Relaxed structures from a DFT study of the gas-phase addition MoOF4 + HCl → Mo(OH)ClF4

They can include metastable forms and fragments. Learned potentials proposed many of the starting structures.

A free molecule (1 Cl, 4 F, 1 H, 1 Mo and 1 O atoms, singlet), relaxed in ωB97X-D3(BJ):
8
pbc="F F F"
Mo 0.147 -0.21 -0.215
Cl -1.008 1.661 -0.884
F 1.759 0.652 -0.184
F 0.406 -0.449 -2.006
F 1.071 -1.7 0.313
F -1.305 -1.31 -0.366
O -0.292 0.318 1.461
H -0.778 1.038 1.882
